Relaxed structures from a DFT study of W substituting for Rh at the Σ5 (310)[001] symmetric tilt grain boundary in CsCl-type RhAl

They can include metastable forms and reference structures, such as a clean host or a free molecule. Learned potentials proposed many of the starting structures, and made any amorphous part.

A periodic cell (Al78Rh77W), relaxed in r2SCAN with the first 24 atoms held:
156
Lattice="8.9356 0 0 0 9.419 0 0 0 25.4271" pbc="T T T"
Rh 0 4.357 0
Rh 2.979 4.357 0
Rh 5.957 4.357 0
Al 1.489 8.92 0
Al 4.468 8.92 0
Al 7.446 8.92 0
Rh 0 1.324 1.293
Rh 2.979 1.324 1.293
Rh 5.957 1.324 1.293
Al 1.489 6.071 1.302
Al 4.468 6.071 1.302
Al 7.446 6.071 1.302
Al 1.489 3.238 1.938
Al 4.468 3.238 1.938
Al 7.446 3.238 1.938
Al 1.489 3.238 23.49
Al 4.468 3.238 23.49
Al 7.446 3.238 23.49
Rh 0 1.324 24.134
Rh 2.979 1.324 24.134
Rh 5.957 1.324 24.134
Al 1.489 6.071 24.125
Al 4.468 6.071 24.125
Al 7.446 6.071 24.125
Rh 0 7.962 2.074
Rh 2.978 7.962 2.074
Rh 5.958 7.962 2.074
Al 1.489 0.447 3.054
Al 4.468 0.447 3.054
Al 7.447 0.447 3.054
Rh 0 5.103 3.054
Rh 2.978 5.103 3.055
Rh 5.957 5.103 3.055
Rh 0 2.352 4.021
Rh 2.978 2.351 4.018
Rh 5.957 2.351 4.018
Al 1.488 7.059 3.964
Al 4.468 7.059 3.963
Al 7.447 7.059 3.964
Al 1.489 4.202 4.946
Al 4.467 4.201 4.945
Al 7.446 4.201 4.946
Rh -0.001 8.936 4.949
Rh 2.978 8.936 4.949
Rh 5.957 8.936 4.949
Rh -0.001 6.112 5.848
Al 1.489 1.417 5.873
Al 4.467 1.415 5.872
Al 7.445 1.417 5.873
Rh 2.979 6.112 5.851
Rh 5.955 6.112 5.851
Rh 2.98 3.297 6.845
Rh 5.955 3.297 6.846
Al 1.49 8.002 6.827
Al 4.467 8.005 6.823
Al 7.444 8.002 6.827
Rh -0.001 3.303 6.851
Al 1.492 5.209 7.75
Rh 2.978 0.477 7.758
Rh 5.956 0.477 7.759
Rh 8.935 0.482 7.755
Al 4.467 5.208 7.755
Al 7.442 5.209 7.75
Al 4.467 2.337 8.75
Al 1.488 2.352 8.748
Al 7.446 2.352 8.748
Rh 2.984 7.069 8.678
Rh 5.949 7.069 8.678
Rh 8.934 7.074 8.661
Rh 2.987 4.291 9.631
Rh 5.947 4.291 9.632
Rh 8.935 4.306 9.628
Al 1.481 8.975 9.668
Al 4.466 8.977 9.672
Al 7.452 8.975 9.668
Rh 8.934 1.447 10.642
Rh 2.969 1.46 10.656
Rh 5.963 1.459 10.656
Al 1.546 6.163 10.655
Al 7.387 6.163 10.656
Al 4.466 6.165 10.777
Al 1.455 3.388 11.422
Al 4.466 3.363 11.417
Al 7.477 3.387 11.422
Rh 8.934 8 11.408
Rh 2.975 8.085 11.426
Rh 5.957 8.085 11.426
Al 1.438 0.474 12.715
Al 4.468 0.499 12.715
Al 7.497 0.474 12.715
Rh 2.996 5.086 12.715
Rh 5.94 5.084 12.715
W 0 5.416 12.714
Al 1.457 3.39 14.008
Al 4.469 3.363 14.013
Al 7.481 3.389 14.008
Rh 0.001 7.999 14.019
Rh 2.978 8.084 14
Rh 5.96 8.084 14
Al 4.469 6.167 14.653
Rh 0.002 1.447 14.786
Rh 2.972 1.459 14.773
Rh 5.966 1.46 14.773
Al 1.548 6.163 14.775
Al 7.389 6.163 14.775
Rh 0.001 4.306 15.801
Rh 2.989 4.291 15.797
Rh 5.949 4.291 15.797
Al 1.484 8.974 15.76
Al 4.469 8.976 15.755
Al 7.454 8.974 15.76
Al 4.468 2.338 16.679
Al 1.489 2.353 16.681
Al 7.448 2.352 16.681
Rh 0.001 7.075 16.767
Rh 2.987 7.07 16.751
Rh 5.951 7.07 16.751
Rh 0.001 0.482 17.673
Rh 2.979 0.478 17.669
Rh 5.958 0.478 17.669
Al 1.494 5.21 17.678
Al 4.468 5.208 17.674
Al 7.443 5.21 17.678
Rh 0.001 3.303 18.577
Rh 2.981 3.297 18.582
Rh 5.956 3.297 18.582
Al 1.491 8.002 18.601
Al 4.468 8.005 18.605
Al 7.445 8.002 18.601
Al 1.49 1.417 19.555
Al 4.468 1.416 19.556
Al 7.446 1.417 19.555
Rh 0 6.112 19.58
Rh 2.98 6.112 19.577
Rh 5.956 6.112 19.577
Al 1.49 4.201 20.482
Al 4.468 4.201 20.483
Al 7.446 4.201 20.482
Rh 0 8.936 20.478
Rh 2.978 8.936 20.479
Rh 5.957 8.936 20.479
Rh 0 2.352 21.406
Rh 2.978 2.351 21.41
Rh 5.957 2.351 21.41
Al 1.489 7.058 21.464
Al 4.468 7.059 21.465
Al 7.447 7.059 21.463
Al 1.489 0.448 22.373
Al 4.468 0.448 22.374
Al 7.447 0.448 22.373
Rh 0 5.103 22.374
Rh 2.978 5.103 22.373
Rh 5.957 5.104 22.373
Rh 2.977 7.962 23.353
Rh 5.957 7.962 23.353
Rh 8.935 7.962 23.353

A periodic cell (Al78Rh77W), relaxed in r2SCAN with the first 24 atoms held:
156
Lattice="8.9356 0 0 0 9.419 0 0 0 25.4271" pbc="T T T"
Rh 0 4.357 0
Rh 2.979 4.357 0
Rh 5.957 4.357 0
Al 1.489 8.92 0
Al 4.468 8.92 0
Al 7.446 8.92 0
Rh 0 1.324 1.293
Rh 2.979 1.324 1.293
Rh 5.957 1.324 1.293
Al 1.489 6.071 1.302
Al 4.468 6.071 1.302
Al 7.446 6.071 1.302
Al 1.489 3.238 1.938
Al 4.468 3.238 1.938
Al 7.446 3.238 1.938
Al 1.489 3.238 23.49
Al 4.468 3.238 23.49
Al 7.446 3.238 23.49
Rh 0 1.324 24.134
Rh 2.979 1.324 24.134
Rh 5.957 1.324 24.134
Al 1.489 6.071 24.125
Al 4.468 6.071 24.125
Al 7.446 6.071 24.125
Rh 0 7.961 2.076
Rh 2.978 7.96 2.075
Rh 5.957 7.96 2.075
Al 1.489 0.444 3.053
Al 4.468 0.444 3.052
Al 7.446 0.444 3.053
Rh 0 5.103 3.055
Rh 2.978 5.103 3.056
Rh 5.957 5.103 3.056
Rh -0.001 2.35 4.016
Rh 2.978 2.35 4.016
Rh 5.956 2.35 4.016
Al 1.489 7.056 3.966
Al 4.467 7.056 3.966
Al 7.446 7.056 3.965
Al 1.488 4.201 4.944
Al 4.467 4.202 4.944
Al 7.446 4.201 4.944
Rh 2.978 8.931 4.948
Rh 5.957 8.931 4.948
Rh 0 8.931 4.952
Al 1.49 1.416 5.863
Al 4.467 1.416 5.86
Al 7.444 1.416 5.863
Rh -0.001 6.108 5.856
Rh 2.977 6.108 5.856
Rh 5.958 6.108 5.856
Rh -0.001 3.299 6.844
Rh 2.978 3.299 6.846
Rh 5.956 3.299 6.846
Al 1.487 7.989 6.834
Al 4.467 7.99 6.829
Al 7.448 7.989 6.833
Rh -0.001 0.483 7.74
Rh 2.983 0.476 7.74
Rh 5.952 0.476 7.739
Al 1.488 5.203 7.76
Al 4.467 5.203 7.759
Al 7.447 5.203 7.76
Al 1.489 2.349 8.736
Al 4.467 2.349 8.732
Al 7.445 2.349 8.737
Rh 2.982 7.054 8.685
Rh 5.952 7.054 8.685
Rh 8.934 7.053 8.711
Rh -0.001 4.274 9.643
Al 1.492 8.978 9.596
Al 4.467 8.958 9.648
Al 7.442 8.979 9.596
Rh 2.982 4.299 9.65
Rh 5.952 4.298 9.65
Rh -0.001 1.401 10.629
Rh 2.986 1.448 10.621
Rh 5.947 1.447 10.621
Al 1.502 6.114 10.744
Al 7.433 6.114 10.743
Al 4.467 6.197 10.806
Al 1.493 3.32 11.409
Al 4.466 3.339 11.413
Al 7.44 3.319 11.409
Rh 2.92 8.106 11.383
Rh 6.014 8.105 11.383
W 0.001 8.059 11.67
Al 4.468 0.438 12.696
Al 1.551 0.594 12.746
Al 7.387 0.593 12.744
Rh 2.98 5.049 12.727
Rh 5.955 5.05 12.727
Rh 8.935 4.983 12.702
Al 1.495 3.335 14.024
Al 4.469 3.349 14.022
Al 7.444 3.335 14.024
Rh 0.002 8.124 14.031
Rh 2.967 8.083 14.007
Rh 5.972 8.083 14.007
Al 1.477 6.164 14.649
Al 7.461 6.164 14.649
Al 4.469 6.179 14.653
Rh 0.002 1.436 14.831
Rh 2.988 1.457 14.806
Rh 5.952 1.457 14.806
Rh 0.001 4.303 15.779
Rh 2.979 4.314 15.779
Rh 5.959 4.315 15.779
Al 1.528 8.982 15.814
Al 4.469 8.961 15.77
Al 7.411 8.981 15.815
Al 1.495 2.36 16.698
Al 4.469 2.366 16.697
Al 7.443 2.36 16.698
Rh 2.98 7.063 16.741
Rh 5.958 7.063 16.741
Rh 0.002 7.069 16.753
Rh 0.001 0.48 17.681
Rh 2.988 0.485 17.686
Rh 5.95 0.485 17.686
Al 1.487 5.212 17.669
Al 4.469 5.211 17.669
Al 7.451 5.212 17.669
Rh 0.001 3.304 18.582
Rh 2.979 3.307 18.581
Rh 5.959 3.306 18.581
Al 1.491 7.996 18.6
Al 4.469 7.995 18.596
Al 7.447 7.996 18.599
Al 1.489 1.418 19.561
Al 4.468 1.422 19.567
Al 7.448 1.418 19.561
Rh 0 6.108 19.584
Rh 2.978 6.113 19.573
Rh 5.958 6.113 19.573
Al 1.489 4.205 20.485
Al 4.468 4.206 20.484
Al 7.447 4.205 20.485
Rh 0 8.934 20.477
Rh 2.98 8.935 20.479
Rh 5.957 8.935 20.479
Rh 0 2.352 21.411
Rh 2.978 2.354 21.41
Rh 5.958 2.353 21.41
Al 1.49 7.059 21.464
Al 4.468 7.059 21.462
Al 7.446 7.059 21.463
Al 1.489 0.447 22.373
Al 4.468 0.448 22.374
Al 7.446 0.447 22.373
Rh 0 5.102 22.377
Rh 2.978 5.105 22.372
Rh 5.957 5.105 22.372
Rh 2.978 7.962 23.353
Rh 5.956 7.962 23.352
Rh 8.935 7.962 23.352

A periodic cell (Al78Rh77W), relaxed in r2SCAN with the first 24 atoms held:
156
Lattice="8.9356 0 0 0 9.419 0 0 0 25.4271" pbc="T T T"
Rh 0 4.357 0
Rh 2.979 4.357 0
Rh 5.957 4.357 0
Al 1.489 8.92 0
Al 4.468 8.92 0
Al 7.446 8.92 0
Rh 0 1.324 1.293
Rh 2.979 1.324 1.293
Rh 5.957 1.324 1.293
Al 1.489 6.071 1.302
Al 4.468 6.071 1.302
Al 7.446 6.071 1.302
Al 1.489 3.238 1.938
Al 4.468 3.238 1.938
Al 7.446 3.238 1.938
Al 1.489 3.238 23.49
Al 4.468 3.238 23.49
Al 7.446 3.238 23.49
Rh 0 1.324 24.134
Rh 2.979 1.324 24.134
Rh 5.957 1.324 24.134
Al 1.489 6.071 24.125
Al 4.468 6.071 24.125
Al 7.446 6.071 24.125
Rh 0 7.967 2.082
Rh 2.978 7.965 2.075
Rh 5.958 7.965 2.075
Al 1.489 0.453 3.059
Al 4.468 0.452 3.059
Al 7.446 0.453 3.06
Rh -0.001 5.107 3.057
Rh 2.978 5.108 3.058
Rh 5.956 5.108 3.059
Rh 0 2.358 4.02
Rh 2.977 2.359 4.022
Rh 5.958 2.359 4.021
Al 1.489 7.066 3.969
Al 4.468 7.066 3.968
Al 7.446 7.066 3.969
Al 1.488 4.212 4.952
Al 4.467 4.209 4.956
Al 7.447 4.212 4.952
Rh -0.001 8.949 4.966
Rh 2.977 8.944 4.952
Rh 5.957 8.944 4.953
Al 1.486 1.429 5.884
Al 4.467 1.43 5.876
Al 7.448 1.429 5.884
Rh -0.001 6.125 5.855
Rh 2.976 6.124 5.854
Rh 5.958 6.124 5.855
Rh -0.001 3.317 6.849
Al 1.487 8.015 6.843
Al 4.467 8.014 6.837
Al 7.447 8.015 6.843
Rh 2.973 3.312 6.859
Rh 5.962 3.312 6.858
Al 4.467 5.226 7.747
Rh 2.979 0.494 7.75
Rh 5.954 0.494 7.75
Rh 8.935 0.5 7.78
Al 1.484 5.224 7.763
Al 7.45 5.224 7.763
Al 4.467 2.36 8.746
Rh 2.98 7.078 8.685
Rh 5.954 7.077 8.685
Rh 8.935 7.081 8.691
Al 1.471 2.368 8.782
Al 7.463 2.367 8.782
Rh 2.992 4.336 9.637
Rh 5.942 4.336 9.637
Rh -0.001 4.354 9.655
Al 1.501 8.97 9.655
Al 4.466 8.991 9.654
Al 7.431 8.969 9.655
Rh 3.009 1.455 10.628
Rh 5.923 1.454 10.628
W -0.001 1.424 10.825
Al 1.492 6.185 10.768
Al 4.467 6.179 10.774
Al 7.441 6.184 10.768
Al 1.537 3.41 11.4
Al 4.467 3.353 11.401
Al 7.397 3.408 11.4
Rh 2.987 8.085 11.419
Rh 5.946 8.084 11.42
Rh 8.934 8.069 11.449
Al 4.469 0.509 12.705
Rh 0 5.089 12.741
Rh 2.982 5.072 12.728
Rh 5.954 5.071 12.728
Al 1.579 0.464 12.779
Al 7.357 0.464 12.779
Al 1.5 3.312 13.986
Al 4.47 3.32 14.006
Al 7.438 3.312 13.986
Rh 0.002 8.05 14
Rh 2.997 8.058 14.012
Rh 5.944 8.058 14.014
Rh 0.001 1.422 14.741
Al 4.469 6.142 14.677
Al 1.493 6.151 14.661
Al 7.445 6.151 14.661
Rh 2.991 1.428 14.817
Rh 5.948 1.428 14.818
Rh 0.001 4.278 15.754
Rh 2.978 4.282 15.771
Rh 5.96 4.282 15.771
Al 1.496 8.941 15.76
Al 4.469 8.942 15.785
Al 7.443 8.941 15.761
Al 1.485 2.336 16.672
Al 4.468 2.343 16.699
Al 7.453 2.337 16.672
Rh 0.001 7.042 16.736
Rh 2.98 7.04 16.74
Rh 5.959 7.04 16.74
Rh 0.001 0.466 17.645
Rh 2.977 0.462 17.674
Rh 5.961 0.462 17.675
Al 1.487 5.19 17.658
Al 4.469 5.19 17.663
Al 7.451 5.19 17.658
Rh 0.001 3.286 18.567
Rh 2.977 3.288 18.573
Rh 5.961 3.288 18.573
Al 1.49 7.982 18.587
Al 4.469 7.982 18.593
Al 7.447 7.982 18.587
Al 1.489 1.405 19.549
Al 7.448 1.405 19.549
Al 4.468 1.405 19.555
Rh 0 6.099 19.568
Rh 2.978 6.098 19.568
Rh 5.958 6.098 19.568
Al 1.489 4.194 20.478
Al 4.468 4.193 20.477
Al 7.447 4.194 20.478
Rh 0.001 8.927 20.464
Rh 2.978 8.925 20.474
Rh 5.958 8.924 20.474
Rh 0 2.343 21.402
Rh 2.978 2.345 21.405
Rh 5.958 2.344 21.405
Al 4.468 7.05 21.457
Al 1.49 7.051 21.457
Al 7.446 7.051 21.457
Al 1.489 0.444 22.37
Al 4.468 0.444 22.371
Al 7.447 0.443 22.37
Rh 0 5.099 22.369
Rh 2.979 5.099 22.37
Rh 5.957 5.099 22.37
Rh 0 7.96 23.347
Rh 2.978 7.96 23.349
Rh 5.957 7.96 23.349

A periodic cell (Al78Rh77W), relaxed in r2SCAN with the first 24 atoms held:
156
Lattice="8.9356 0 0 0 9.419 0 0 0 25.4271" pbc="T T T"
Rh 0 4.357 0
Rh 2.979 4.357 0
Rh 5.957 4.357 0
Al 1.489 8.92 0
Al 4.468 8.92 0
Al 7.446 8.92 0
Rh 0 1.324 1.293
Rh 2.979 1.324 1.293
Rh 5.957 1.324 1.293
Al 1.489 6.071 1.302
Al 4.468 6.071 1.302
Al 7.446 6.071 1.302
Al 1.489 3.238 1.938
Al 4.468 3.238 1.938
Al 7.446 3.238 1.938
Al 1.489 3.238 23.49
Al 4.468 3.238 23.49
Al 7.446 3.238 23.49
Rh 0 1.324 24.134
Rh 2.979 1.324 24.134
Rh 5.957 1.324 24.134
Al 1.489 6.071 24.125
Al 4.468 6.071 24.125
Al 7.446 6.071 24.125
Rh 0 7.963 2.074
Rh 2.979 7.964 2.076
Rh 5.957 7.964 2.076
Al 1.489 0.449 3.058
Al 4.468 0.45 3.059
Al 7.446 0.449 3.058
Rh -0.001 5.107 3.051
Rh 2.978 5.107 3.055
Rh 5.956 5.107 3.055
Rh -0.001 2.354 4.003
Rh 2.979 2.356 4.015
Rh 5.955 2.356 4.015
Al 1.488 7.065 3.969
Al 4.467 7.066 3.969
Al 7.446 7.065 3.969
Al 1.485 4.206 4.948
Al 7.449 4.206 4.948
Al 4.467 4.208 4.951
Rh 2.977 8.942 4.956
Rh 5.957 8.942 4.956
Rh 8.935 8.944 4.952
Rh 8.935 6.127 5.843
Al 1.485 1.429 5.873
Al 4.466 1.421 5.877
Al 7.448 1.429 5.873
Rh 2.979 6.121 5.854
Rh 5.955 6.121 5.854
Rh 2.984 3.304 6.84
Rh 5.949 3.304 6.841
Rh 8.934 3.302 6.812
Al 1.481 8.011 6.847
Al 4.466 8.007 6.845
Al 7.451 8.011 6.846
Al 1.503 5.216 7.743
Al 7.43 5.216 7.742
Rh 2.973 0.492 7.762
Rh 5.959 0.493 7.762
Rh 8.934 0.502 7.752
Al 4.466 5.211 7.77
Rh 2.98 7.073 8.691
Rh 5.951 7.073 8.691
Rh 8.933 7.105 8.686
Al 1.481 2.37 8.757
Al 4.466 2.368 8.751
Al 7.45 2.368 8.756
Rh 3.008 4.309 9.649
Rh 5.925 4.309 9.648
W 8.934 4.36 9.656
Al 1.479 8.97 9.659
Al 4.465 8.972 9.65
Al 7.451 8.97 9.659
Rh 2.985 1.444 10.652
Rh 5.945 1.444 10.652
Rh 8.932 1.405 10.672
Al 1.523 6.167 10.818
Al 4.466 6.162 10.774
Al 7.41 6.166 10.816
Al 1.502 3.345 11.424
Al 7.429 3.346 11.424
Al 4.466 3.361 11.413
Rh 2.982 8.092 11.425
Rh 5.948 8.091 11.425
Rh 8.933 8.072 11.439
Al 1.487 0.491 12.712
Al 4.468 0.504 12.721
Al 7.448 0.491 12.712
Rh 0 5.06 12.788
Rh 2.99 5.07 12.768
Rh 5.946 5.07 12.768
Al 1.494 3.34 14.026
Al 4.469 3.334 14.025
Al 7.445 3.34 14.025
Rh 0.002 8.075 14.01
Rh 2.981 8.079 14.004
Rh 5.96 8.079 14.004
Al 1.494 6.167 14.675
Al 4.469 6.169 14.677
Al 7.444 6.167 14.675
Rh 0.002 1.443 14.788
Rh 2.983 1.438 14.803
Rh 5.956 1.438 14.804
Rh 0.001 4.3 15.787
Rh 2.982 4.295 15.789
Rh 5.957 4.295 15.789
Al 1.492 8.959 15.771
Al 4.47 8.954 15.772
Al 7.448 8.959 15.771
Al 1.489 2.346 16.688
Al 4.469 2.344 16.692
Al 7.449 2.346 16.688
Rh 0.002 7.06 16.746
Rh 2.979 7.055 16.744
Rh 5.96 7.055 16.744
Rh 0.001 0.473 17.671
Rh 2.98 0.471 17.676
Rh 5.958 0.471 17.676
Al 1.49 5.204 17.671
Al 4.469 5.204 17.672
Al 7.448 5.204 17.671
Rh 0.001 3.297 18.576
Rh 2.98 3.296 18.579
Rh 5.958 3.296 18.579
Al 1.49 7.993 18.596
Al 4.469 7.992 18.595
Al 7.448 7.993 18.596
Al 1.49 1.412 19.556
Al 4.469 1.412 19.557
Al 7.447 1.412 19.556
Rh 0.001 6.107 19.575
Rh 2.979 6.107 19.575
Rh 5.958 6.107 19.575
Al 1.49 4.199 20.482
Al 4.468 4.199 20.482
Al 7.447 4.199 20.482
Rh 0.001 8.931 20.476
Rh 2.979 8.93 20.477
Rh 5.958 8.931 20.477
Rh 0 2.349 21.406
Rh 2.979 2.349 21.408
Rh 5.957 2.349 21.408
Al 1.489 7.056 21.462
Al 4.468 7.056 21.462
Al 7.447 7.056 21.462
Al 1.489 0.446 22.372
Al 4.468 0.446 22.373
Al 7.446 0.446 22.372
Rh 0 5.102 22.372
Rh 2.979 5.102 22.373
Rh 5.957 5.102 22.372
Rh -0.001 7.961 23.352
Rh 2.978 7.961 23.352
Rh 5.957 7.961 23.352

A slab (Al78Rh77W), relaxed in r2SCAN with the first 24 atoms held:
156
Lattice="8.9356 0 0 0 9.419 0 0 0 38.47" pbc="T T F"
Al 1.491 3.22 15.878
Al 4.47 3.22 15.878
Al 7.448 3.22 15.878
Rh 0.002 1.298 16.538
Rh 2.98 1.298 16.538
Rh 5.959 1.298 16.538
Al 1.491 6.065 16.52
Al 4.47 6.065 16.52
Al 7.448 6.065 16.52
Rh 0.002 4.334 17.822
Rh 2.98 4.334 17.822
Rh 5.959 4.334 17.822
Al 1.491 8.882 17.813
Al 4.47 8.882 17.813
Al 7.448 8.882 17.813
Rh 0.002 1.294 19.109
Rh 2.98 1.294 19.109
Rh 5.959 1.294 19.109
Al 1.491 6.041 19.126
Al 4.47 6.041 19.126
Al 7.448 6.041 19.126
Al 1.491 3.213 19.758
Al 4.47 3.213 19.758
Al 7.448 3.213 19.758
Al 1.486 3.232 6.514
Al 4.469 3.239 6.509
Al 7.452 3.232 6.514
Rh 0.001 1.434 7.321
Rh 2.982 1.418 7.332
Rh 5.956 1.418 7.332
Al 1.505 8.932 8.063
Al 4.469 8.899 8.114
Al 7.433 8.933 8.063
Rh 2.976 4.272 8.204
Rh 5.963 4.272 8.203
Rh 0.002 4.394 8.197
W 0.001 6.855 8.819
Al 1.499 2.382 9.116
Al 4.469 2.387 9.116
Al 7.439 2.383 9.116
Rh 2.936 7.128 9.142
Rh 6.002 7.129 9.142
Al 4.469 5.267 9.972
Rh 0.001 0.47 10.066
Rh 2.979 0.487 10.079
Rh 5.959 0.487 10.079
Al 1.562 5.174 10.088
Al 7.377 5.174 10.088
Al 1.466 7.982 10.928
Al 4.469 7.99 10.939
Al 7.473 7.982 10.928
Rh 0.002 3.298 10.991
Rh 2.994 3.296 11.019
Rh 5.945 3.296 11.019
Al 1.488 1.403 11.935
Al 4.469 1.392 11.946
Al 7.45 1.403 11.935
Rh 0.002 6.111 11.949
Rh 2.994 6.103 11.99
Rh 5.945 6.103 11.99
Al 1.493 4.201 12.876
Al 4.469 4.201 12.885
Al 7.446 4.2 12.876
Rh 0.002 8.921 12.862
Rh 2.976 8.918 12.858
Rh 5.963 8.918 12.858
Rh 0.001 2.343 13.811
Rh 2.979 2.339 13.819
Rh 5.958 2.339 13.819
Al 1.489 7.049 13.836
Al 7.449 7.049 13.836
Al 4.47 7.056 13.85
Al 1.491 0.436 14.752
Al 4.469 0.434 14.751
Al 7.448 0.437 14.752
Rh 0.002 5.099 14.764
Rh 2.979 5.091 14.783
Rh 5.96 5.09 14.783
Rh 0.002 7.951 15.738
Rh 2.978 7.951 15.739
Rh 5.961 7.951 15.739
Rh 0.001 7.935 19.903
Rh 2.98 7.935 19.903
Rh 5.957 7.935 19.903
Al 1.491 0.422 20.874
Al 4.469 0.423 20.874
Al 7.448 0.422 20.874
Rh 0.001 5.08 20.887
Rh 2.979 5.08 20.887
Rh 5.958 5.08 20.887
Rh 0.001 2.324 21.838
Rh 2.979 2.324 21.838
Rh 5.958 2.324 21.838
Al 1.491 7.029 21.795
Al 4.469 7.029 21.795
Al 7.447 7.029 21.795
Al 1.491 4.176 22.772
Al 4.469 4.176 22.773
Al 7.447 4.176 22.773
Rh 0.001 8.911 22.781
Rh 2.98 8.911 22.781
Rh 5.958 8.911 22.781
Al 1.49 1.392 23.691
Al 4.469 1.393 23.691
Al 7.447 1.392 23.691
Rh 0.001 6.087 23.698
Rh 2.98 6.087 23.699
Rh 5.958 6.087 23.699
Al 1.49 7.979 24.65
Al 4.469 7.979 24.65
Al 7.447 7.979 24.65
Rh 0.001 3.264 24.662
Rh 2.98 3.264 24.663
Rh 5.958 3.264 24.663
Rh 0.001 0.462 25.596
Rh 2.979 0.462 25.596
Rh 5.958 0.462 25.596
Al 1.49 5.155 25.599
Al 4.469 5.155 25.599
Al 7.447 5.155 25.599
Rh 0.001 7.052 26.519
Rh 2.979 7.052 26.52
Rh 5.958 7.052 26.52
Al 1.49 2.333 26.577
Al 4.469 2.333 26.577
Al 7.447 2.333 26.577
Rh 0.001 4.207 27.452
Rh 2.979 4.207 27.452
Rh 5.958 4.207 27.452
Al 1.49 8.972 27.482
Al 4.468 8.972 27.482
Al 7.447 8.972 27.482
Al 1.49 6.107 28.412
Al 4.468 6.107 28.412
Al 7.447 6.107 28.412
Rh 0.001 1.452 28.513
Rh 2.98 1.452 28.513
Rh 5.958 1.452 28.513
Rh 0.001 8.022 29.275
Rh 2.979 8.022 29.275
Rh 5.958 8.022 29.275
Al 1.49 3.332 29.484
Al 4.468 3.332 29.484
Al 7.447 3.332 29.484
Rh 0 5.225 30.194
Rh 2.978 5.225 30.194
Rh 5.957 5.225 30.194
Al 1.49 0.415 30.344
Al 4.468 0.415 30.344
Al 7.447 0.415 30.344
Al 1.49 6.965 31.218
Al 4.468 6.965 31.218
Al 7.447 6.965 31.218
Rh 0.001 8.77 31.983
Rh 2.979 8.77 31.983
Rh 5.958 8.77 31.983
